Relaxed structures: CuC2N3

In CuC2N3, one Cu atom in 6 was replaced by B or Sc. All runs used one cell of 36 atoms, in which the atoms and the lattice relaxed.

CuC2N3 (Cmcm), relaxed in BEEF-vdW (VASP) (doubtful: it relaxed to a cell whose proportions differ from the given one's by over 8%):
{"group": "Cmcm", "cell": {"a": 3.812, "b": 6.634, "c": 15.931}, "sites": [["C", "8f", 0, 0.1497, 0.6775], ["Cu", "4a", 0, 0, 0], ["N", "4c", 0, 0.2351, 0.75], ["N", "8f", 0, 0.0947, 0.6074]]}

CuC2N3 (Cmcm), relaxed in HSE06+D3(BJ) (VASP):
{"group": "Cmcm", "cell": {"a": 3.475, "b": 5.945, "c": 15.535}, "sites": [["C", "8f", 0, 0.1922, 0.6765], ["Cu", "4a", 0, 0, 0], ["N", "4c", 0, 0.2899, 0.75], ["N", "8f", 0, 0.1252, 0.6062]]}

Sc substituting for Cu in CuC2N3 (Cmcm), 1 in 6, relaxed in r2SCAN+D3(BJ) (our DFT code):
{"group": "C2/m", "cell": {"a": 5.558, "b": 9.799, "c": 15.366, "beta": 96.7}, "sites": [["C", "4i", 0.2091, 0.5, 0.6666], ["C", "4i", 0.2197, 0, 0.1827], ["C", "8j", 0.201, 0.3341, 0.1874], ["C", "8j", 0.2378, 0.1575, 0.6582], ["Cu", "2a", 0, 0, 0], ["Cu", "4g", 0, 0.3324, 0], ["Cu", "4h", 0, 0.3213, 0.5], ["N", "4i", 0.134, 0, 0.1101], ["N", "4i", 0.1485, 0.5, 0.7431], ["N", "4i", 0.2346, 0.5, 0.5911], ["N", "8j", 0.1323, 0.3326, 0.1125], ["N", "8j", 0.1828, 0.1741, 0.7353], ["N", "8j", 0.2233, 0.1583, 0.5789], ["Sc", "2c", 0, 0, 0.5]]}

Sc substituting for Cu in CuC2N3 (Cmcm), 1 in 6, relaxed in rVV10 (our DFT code):
{"group": "C2/m", "cell": {"a": 5.625, "b": 10.099, "c": 15.593, "beta": 96.88}, "sites": [["C", "4i", 0.2111, 0, 0.1822], ["C", "4i", 0.2243, 0.5, 0.6692], ["C", "8j", 0.1863, 0.3327, 0.1886], ["C", "8j", 0.248, 0.3427, 0.3423], ["Cu", "2a", 0, 0, 0], ["Cu", "4g", 0, 0.3308, 0], ["Cu", "4h", 0, 0.3392, 0.5], ["N", "4i", 0.1227, 0, 0.1105], ["N", "4i", 0.1562, 0.5, 0.7441], ["N", "4i", 0.246, 0, 0.4052], ["N", "8j", 0.1204, 0.3319, 0.1138], ["N", "8j", 0.1998, 0.1771, 0.7342], ["N", "8j", 0.2372, 0.1527, 0.5791], ["Sc", "2c", 0, 0, 0.5]]}

Sc substituting for Cu in CuC2N3 (Cmcm), 1 in 6, relaxed in HSE06+D3(BJ) (VASP):
{"group": "C2/m", "cell": {"a": 5.581, "b": 9.984, "c": 15.35, "beta": 95.72}, "sites": [["C", "4i", 0.2084, 0.5, 0.6705], ["C", "4i", 0.2329, 0, 0.1803], ["C", "8j", 0.2053, 0.3324, 0.1872], ["C", "8j", 0.2322, 0.1584, 0.6583], ["Cu", "2a", 0, 0, 0], ["Cu", "4g", 0, 0.3297, 0], ["Cu", "4h", 0, 0.3368, 0.5], ["N", "4i", 0.1375, 0.5, 0.7459], ["N", "4i", 0.1414, 0, 0.1092], ["N", "4i", 0.2492, 0, 0.4031], ["N", "8j", 0.1363, 0.3316, 0.1129], ["N", "8j", 0.1829, 0.1757, 0.7358], ["N", "8j", 0.2263, 0.1528, 0.5799], ["Sc", "2c", 0, 0, 0.5]]}
